Relaxed structures from a DFT study of the aqueous half-reaction [VO2(H2O)4]⁺ + e⁻ ⇌ [VO(OH)2(H2O)2] + H2O

They can include metastable forms and fragments. Learned potentials proposed many of the starting structures.

A dissolved species (8 H, 6 O and 1 V atoms, charge +1, singlet), relaxed in B3LYP-D4 in a continuum of water:
15
pbc="F F F"
V 0.733 0.565 -0.121
O 0.973 1.567 -1.35
O 1.393 -1.104 -1.128
O -0.077 -1.061 1.213
O -1.272 0.028 -0.995
O -0.49 1.794 0.987
O 1.992 0.718 0.859
H 1.19 -1.946 -0.683
H 1.087 -1.194 -2.047
H -1.033 -1.127 1.367
H 0.33 -1.064 2.095
H -1.351 0.293 -1.926
H -1.59 -0.889 -0.957
H -0.453 1.664 1.95
H -1.431 1.757 0.737

A dissolved species (8 H, 6 O and 1 V atoms, charge +1, singlet), relaxed in B3LYP-D4 in a continuum of water:
15
pbc="F F F"
V -0.193 0.605 -0.689
O 0.349 0.534 -2.196
O -1.693 -0.77 -0.983
O -0.711 0.119 1.45
O 1.056 -1.206 -0.187
O -1.124 1.906 -0.587
O 1.463 1.509 0.133
H -2.124 -1.077 -0.165
H -1.443 -1.568 -1.481
H -0.05 -0.279 2.04
H -1.066 0.883 1.932
H 0.718 -1.872 0.434
H 1.326 -1.698 -0.979
H 1.302 2.022 0.944
H 2.19 0.893 0.334

A dissolved species (8 H, 6 O and 1 V atoms, charge +1, singlet), relaxed in B3LYP-D4 in a continuum of water:
15
pbc="F F F"
V 0.269 -0.887 -0.009
O 0.828 -1.698 -1.274
O 2.007 0.17 0.325
O -1.714 -1.329 -0.349
O -0.641 0.662 1.346
O -0.213 0.819 -1.394
O 0.425 -1.844 1.267
H 2.289 0.758 -0.397
H 2.027 0.703 1.14
H -2.324 -1.063 0.361
H -2.081 -0.97 -1.176
H -0.536 1.616 1.199
H -0.428 0.515 2.281
H 0.311 0.8 -2.211
H -0.222 1.747 -1.11

A dissolved species with 12 outer waters (32 H, 18 O and 1 V atoms, charge +1, singlet), relaxed in B3LYP-D4 in a continuum of water:
51
pbc="F F F"
V -0.204 0.979 -1.271
O 0.219 1.122 -2.827
O -1.372 -0.63 -1.576
O -0.378 0.413 0.836
O 1.393 -0.633 -1.014
O -1.387 2.05 -1.031
O 1.296 2.178 -0.557
H -1.665 -1.184 -0.796
H -1.042 -1.27 -2.281
H 0.276 -0.122 1.335
H -0.598 1.168 1.427
H 1.09 -1.437 -0.52
H 1.72 -0.972 -1.885
H 0.971 2.963 -0.015
H 1.985 1.719 -0.015
O 3.038 0.542 0.769
H 3.995 0.605 0.63
H 2.689 -0.039 0.051
O 2.149 -1.627 -3.43
H 2.915 -2.206 -3.561
H 2.256 -0.86 -4.049
O -2.099 -2.242 0.403
H -2.768 -2.9 0.161
H -2.473 -1.728 1.168
O 0.58 -2.775 0.46
H -0.406 -2.722 0.475
H 0.806 -3.679 0.195
O 0.378 4.197 0.838
H -0.191 3.723 1.495
H 1.06 4.647 1.36
O -2.983 -0.683 2.406
H -2.216 -0.59 3.031
H -3.72 -1.015 2.94
O -1.168 2.588 2.376
H -2.09 2.435 2.048
H -1.209 2.539 3.343
O -0.516 -2.27 -3.443
H -0.661 -3.199 -3.206
H 0.465 -2.16 -3.485
O -3.395 1.752 1.061
H -2.819 1.741 0.271
H -3.302 0.858 1.461
O 1.406 -1.055 2.441
H 2.147 -0.54 2.058
H 1.267 -1.813 1.83
O -0.813 -0.495 4.048
H 0.003 -0.638 3.517
H -0.72 0.397 4.414
O 1.995 0.652 -4.88
H 1.357 0.948 -4.19
H 2.741 1.268 -4.815

A dissolved species with 12 outer waters (32 H, 18 O and 1 V atoms, charge +1, singlet), relaxed in B3LYP-D4 in a continuum of water:
51
pbc="F F F"
V -0.425 1.254 -1.26
O -0.142 1.252 -2.853
O -1.592 -0.39 -1.289
O -0.339 0.828 0.864
O 1.23 -0.346 -1.045
O -1.596 2.335 -1.001
O 1.091 2.544 -0.841
H -1.703 -0.92 -0.442
H -1.379 -1.039 -2.027
H 0.463 0.553 1.369
H -0.807 1.497 1.403
H 1.089 -1.047 -0.362
H 1.354 -0.837 -1.892
H 1.062 3.005 0.05
H 2.013 2.208 -0.993
O 0.906 3.857 1.455
H 1.431 3.45 2.161
H -0.03 3.681 1.701
O -1.024 -2.017 -3.284
H -1.169 -2.951 -3.07
H -0.052 -1.93 -3.428
O -1.877 -1.877 0.878
H -2.162 -1.337 1.661
H -2.536 -2.604 0.772
O -0.253 0.035 4.404
H 0.489 -0.015 3.759
H -0.179 0.913 4.807
O 0.788 -2.272 0.85
H -0.204 -2.262 0.906
H 1.054 -3.191 0.697
O -2.586 -0.309 2.996
H -1.754 -0.15 3.51
H -2.801 0.555 2.61
O -1.732 3.046 1.714
H -2.012 3.007 0.776
H -2.522 3.255 2.233
O 1.632 -0.22 2.393
H 2.576 -0.004 2.359
H 1.521 -1.086 1.933
O 1.677 -1.549 -3.491
H 2.379 -2.213 -3.569
H 2.046 -0.703 -3.85
O 3.391 1.275 -1.376
H 4.182 1.303 -0.817
H 2.869 0.49 -1.093
O 2.389 1.03 -4.052
H 2.941 1.192 -3.261
H 1.483 1.233 -3.736
O -3.713 -3.9 0.541
H -4.152 -3.847 -0.323
H -3.314 -4.784 0.556

A dissolved species with 12 outer waters (30 H, 17 O and 1 V atoms, charge +1, singlet), relaxed in B3LYP-D4 in a continuum of water:
48
pbc="F F F"
V -0.812 0.771 -1.216
O 0.553 1.463 -1.765
O -2.083 1.609 -1.708
O -0.912 -0.813 0.018
O -0.805 1.707 0.601
O -0.844 -0.655 -2.612
H 0 1.521 1.168
H -1.341 -1.519 -2.475
H -0.485 -1.685 -0.251
H -0.854 2.715 0.485
H 0.052 -0.897 -3.02
H -0.793 -0.765 1.017
O -2.495 -0.141 4.08
H -2.283 0.464 4.806
H -2.859 0.433 3.359
O -0.955 4.27 0.194
H -0.418 4.378 -0.634
H -0.505 4.801 0.869
O -1.913 -3.028 -2.186
H -1.163 -3.305 -1.611
H -1.87 -3.602 -2.966
O 2.737 0.486 -0.299
H 2.072 0.893 -0.9
H 3.568 0.955 -0.475
O -0.371 -0.946 2.587
H -1.091 -0.654 3.203
H 0.323 -0.252 2.611
O 2.636 -2.064 -1.312
H 2.774 -1.183 -0.883
H 3.489 -2.523 -1.274
O 0.276 -3.588 2.209
H 0.098 -2.648 2.457
H 1.132 -3.801 2.611
O 0.239 -3.129 -0.482
H 0.319 -3.411 0.464
H 1.143 -2.853 -0.764
O 1.433 -1.359 -3.647
H 1.973 -1.635 -2.864
H 1.912 -0.613 -4.041
O 1.382 1.096 1.996
H 1.805 1.785 2.53
H 2.003 0.89 1.254
O 0.435 4.219 -2.152
H 0.57 3.246 -2.122
H 1.327 4.599 -2.133
O -3.288 1.242 1.87
H -2.428 1.403 1.425
H -3.683 2.12 1.977

A dissolved species with 12 outer waters (30 H, 17 O and 1 V atoms, charge +1, singlet), relaxed in B3LYP-D4 in a continuum of water:
48
pbc="F F F"
V -0.073 1.347 -1.074
O 1.385 1.807 -1.582
O -1.125 2.558 -1.188
O -0.408 -0.56 -0.369
O 0.222 1.639 0.898
O -0.63 0.482 -2.809
H 1.146 1.413 1.219
H -0.071 -0.313 -3.062
H 0.416 -1.081 -0.119
H 0.051 2.578 1.221
H -1.6 0.194 -2.815
H -1.038 -0.578 0.415
O -3.602 1.153 -0.339
H -2.908 1.806 -0.542
H -3.197 0.584 0.353
O 2.306 3.611 3.227
H 2.502 2.731 2.829
H 2.232 3.449 4.18
O -0.018 4.064 1.861
H 0.777 4.001 2.45
H -0.775 4.164 2.459
O 2.817 -1.332 2.616
H 2.162 -1.547 3.298
H 2.432 -1.667 1.771
O -2.004 -2.604 -1.554
H -1.311 -1.975 -1.26
H -1.548 -3.267 -2.095
O -3.14 -0.291 -2.667
H -3.401 0.188 -1.842
H -2.939 -1.203 -2.368
O -3.336 -3.02 0.824
H -2.869 -3.031 -0.046
H -2.976 -3.773 1.316
O 2.665 1.239 1.817
H 3.341 1.324 1.126
H 2.765 0.318 2.181
O 3.009 -0.498 -1.832
H 2.63 0.402 -1.741
H 3.95 -0.385 -2.033
O 1.795 -1.919 0.132
H 2.371 -1.485 -0.548
H 1.711 -2.845 -0.145
O 0.983 -1.525 -3.423
H 0.683 -2.349 -3.007
H 1.789 -1.265 -2.92
O -2.303 -0.6 1.44
H -2.713 -1.503 1.363
H -2.152 -0.438 2.383

A dissolved species (6 H, 5 O and 1 V atoms, doublet), relaxed in B3LYP-D4 in a continuum of water:
12
pbc="F F F"
V 0.207 -0.256 -0.119
O -1.298 -0.919 0.792
O 0.627 1.56 -0.352
O 1.232 -1.33 -0.752
O 1.044 -0.216 1.814
O -1.029 0.062 -1.781
H 0.407 -0.057 2.531
H 1.206 1.962 0.313
H -0.626 0.555 -2.515
H -1.448 -0.721 -2.177
H 1.788 0.389 1.973
H -2.109 -1.029 0.273

A dissolved species (4 H, 4 O and 1 V atoms, doublet), relaxed in B3LYP-D4 in a continuum of water:
9
pbc="F F F"
V -0.137 0.066 0.147
O -1.17 1.462 -0.273
O -1.098 -1.163 1.018
O 0.559 -0.643 -1.345
O 1.237 0.607 1.171
H -0.793 2.202 -0.783
H -0.69 -2.015 1.256
H -0.048 -0.984 -2.026
H 2.139 0.466 0.835

A dissolved species (6 H, 5 O and 1 V atoms, doublet), relaxed in B3LYP-D4 in a continuum of water:
12
pbc="F F F"
V -0.298 -0.141 -0.091
O 1.224 -1.206 0.193
O -0.618 1.524 0.719
O -0.92 -0.923 1.749
O 0.736 0.917 -1.596
O -1.442 -0.741 -1.057
H 1.377 1.573 -1.272
H -0.898 -1.889 1.843
H -0.506 2.309 0.16
H 1.221 0.37 -2.237
H 1.912 -1.158 -0.489
H -1.788 -0.635 2.078

A dissolved species (6 H, 5 O and 1 V atoms, doublet), relaxed in B3LYP-D4 in a continuum of water:
12
pbc="F F F"
V 0.003 -0.13 0.445
O -0.841 -1.882 -0.345
O -1.562 0.645 -0.251
O -0.015 -0.562 1.999
O 0.846 1.776 0.707
O 1.588 -0.437 -0.517
H -1.651 1.608 -0.189
H 1.691 -1.294 -0.958
H -0.267 -2.555 -0.747
H 0.254 2.543 0.782
H -1.565 -1.724 -0.974
H 1.52 2.012 0.048

A dissolved species (6 H, 5 O and 1 V atoms, doublet), relaxed in B3LYP-D4 in a continuum of water:
12
pbc="F F F"
V 0.059 -0.166 -0.174
O 0.855 -0.442 1.507
O -1.12 1.221 -0.647
O -1.677 -1.059 0.585
O 0.426 -1.23 -1.329
O 1.633 1.193 -0.432
H 0.376 -1.012 2.128
H -0.727 2.024 -1.021
H -2.454 -1.022 0.001
H -1.608 -1.98 0.887
H 1.721 1.611 -1.305
H 2.516 0.862 -0.199

A dissolved species (6 H, 5 O and 1 V atoms, doublet), relaxed in B3LYP-D4 in a continuum of water:
12
pbc="F F F"
V 0.232 0.029 0.265
O 0.88 -1.732 -0.666
O 0.746 0.957 -1.288
O -1.365 -0.935 0.489
O -0.775 1.824 0.695
O 1.248 0.058 1.518
H -1.568 1.786 1.256
H 0.677 -2.556 -0.192
H -1.016 2.356 -0.083
H 1.819 -1.784 -0.911
H -2.118 -0.459 0.872
H 1.239 0.455 -1.955

A dissolved species with 12 outer waters (30 H, 17 O and 1 V atoms, doublet), relaxed in B3LYP-D4 in a continuum of water:
48
pbc="F F F"
V -0.958 0.423 -0.775
O 0.523 -0.687 -0.269
O -1.314 2.098 0.042
O -2.02 -0.44 0.769
O 0.367 1.465 -2.018
O -1.895 -0.116 -1.963
H 0.945 2.066 -1.5
H -1.763 -0.173 1.699
H -1.51 2.852 -0.563
H 0.962 0.883 -2.578
H 1.342 -0.49 -0.75
H -2.037 -1.441 0.768
O 0.674 -2.551 -3.73
H 1.259 -3.226 -4.107
H 0.449 -2.879 -2.82
O -1.22 0.208 3.236
H -0.307 -0.115 3.066
H -1.187 1.19 3.137
O 0.052 -3.557 2.586
H 0.463 -2.654 2.593
H 0.002 -3.84 3.511
O -2.017 -3.116 0.759
H -1.41 -3.327 1.504
H -1.446 -3.251 -0.032
O 1.316 -4.915 0.542
H 2.276 -4.81 0.623
H 0.941 -4.496 1.353
O 1.877 -0.122 -3.511
H 2.749 -0.268 -3.113
H 1.468 -1.026 -3.58
O 0.556 5.594 -1.044
H 0.477 6.275 -0.359
H 0.923 4.804 -0.582
O -1.407 2.873 2.6
H -0.62 3.425 2.722
H -1.396 2.619 1.635
O 1.055 -1.049 2.316
H 1.995 -0.885 2.478
H 0.907 -0.893 1.338
O -0.006 -3.187 -1.176
H 0.215 -2.289 -0.812
H 0.553 -3.817 -0.663
O -1.815 4.286 -1.614
H -2.574 4.802 -1.303
H -1.027 4.85 -1.424
O 1.274 3.163 0.007
H 0.404 2.804 0.298
H 1.906 2.94 0.707
